Relaxed surfaces of Zr2Fe3Si (P63/mmc)

Miller indices refer to the conventional cell with roughly a = 5.0 Å, c = 8.2 Å. A slab's termination, or an adsorbate's site, needn't be the most stable one. Unless it was free, the lattice is the bulk crystal's, which may come from another functional.

A (11-20) slab with F added as an adsorbate (1 F, 24 Fe, 8 Si and 16 Zr atoms, net moment 45.5 μB), relaxed in r2SCAN with the first 26 atoms held:
49
Lattice="8.1662 0 0 0 8.6285 0 0 0 24.9244" pbc="T T F"
Fe 6.125 0.685 6.349
Fe 2.042 7.943 6.349
Zr 0.453 1.496 7.472
Zr 3.63 1.496 7.472
Fe 6.125 2.91 7.502
Fe 2.042 5.718 7.502
Zr 4.536 7.133 7.472
Zr 7.713 7.133 7.472
Si 0 4.314 7.574
Si 4.083 4.314 7.574
Fe 6.125 0.746 8.678
Fe 2.042 3.544 8.722
Fe 6.125 5.084 8.722
Fe 2.042 7.882 8.678
Si 0 0 9.929
Si 4.083 0 9.929
Fe 2.042 1.455 9.943
Fe 6.125 7.173 9.943
Zr 4.593 2.879 9.981
Zr 7.656 2.879 9.981
Zr 0.51 5.75 9.981
Zr 3.573 5.75 9.981
Fe 6.125 0.735 11.215
Fe 2.042 3.58 11.209
Fe 6.125 5.049 11.209
Fe 2.042 7.894 11.215
Zr 0.51 1.437 12.448
Zr 3.573 1.437 12.448
Zr 4.592 7.196 12.431
Zr 7.658 7.196 12.431
Fe 6.125 2.849 12.506
Si 4.087 4.311 12.508
Si 8.163 4.311 12.508
Fe 2.042 5.775 12.48
Fe 6.125 0.746 13.677
Fe 2.042 3.577 13.724
Fe 2.042 7.865 13.709
Fe 6.125 5.054 13.757
Si 4.086 0.011 14.846
Si 8.163 0.011 14.846
Fe 2.042 1.426 14.911
Zr 0.464 5.834 14.947
Zr 3.619 5.834 14.947
Fe 6.125 7.217 14.917
Zr 4.525 2.825 15.029
Zr 7.724 2.825 15.029
Fe 2.042 3.658 16.054
Fe 6.125 5.039 16.121
F 6.123 2.905 16.543

A (11-20) slab (24 Fe, 8 Si and 16 Zr atoms, net moment 44.9 μB), relaxed in r2SCAN with the first 26 atoms held:
48
Lattice="8.1662 0 0 0 8.6285 0 0 0 24.9244" pbc="T T F"
Fe 6.125 0.685 6.349
Fe 2.042 7.943 6.349
Zr 0.453 1.496 7.472
Zr 3.63 1.496 7.472
Fe 6.125 2.91 7.502
Fe 2.042 5.718 7.502
Zr 4.536 7.133 7.472
Zr 7.713 7.133 7.472
Si 0 4.314 7.574
Si 4.083 4.314 7.574
Fe 6.125 0.746 8.678
Fe 2.042 3.544 8.722
Fe 6.125 5.084 8.722
Fe 2.042 7.882 8.678
Si 0 0 9.929
Si 4.083 0 9.929
Fe 2.042 1.455 9.943
Fe 6.125 7.173 9.943
Zr 4.593 2.879 9.981
Zr 7.656 2.879 9.981
Zr 0.51 5.75 9.981
Zr 3.573 5.75 9.981
Fe 6.125 0.735 11.215
Fe 2.042 3.58 11.209
Fe 6.125 5.049 11.209
Fe 2.042 7.894 11.215
Zr 0.51 1.435 12.444
Zr 3.573 1.435 12.444
Zr 4.593 7.193 12.443
Zr 7.656 7.193 12.443
Fe 6.125 2.861 12.483
Si -0.001 4.314 12.496
Si 4.084 4.314 12.496
Fe 2.042 5.767 12.482
Fe 6.125 0.774 13.702
Fe 2.042 3.565 13.744
Fe 6.125 5.064 13.745
Fe 2.042 7.855 13.702
Si 0 0 14.853
Si 4.083 0 14.853
Fe 2.042 1.404 14.924
Fe 6.125 7.227 14.927
Zr 4.537 2.82 14.954
Zr 7.712 2.82 14.954
Zr 0.454 5.808 14.953
Zr 3.629 5.808 14.953
Fe 2.042 3.633 16.075
Fe 6.125 5.001 16.074
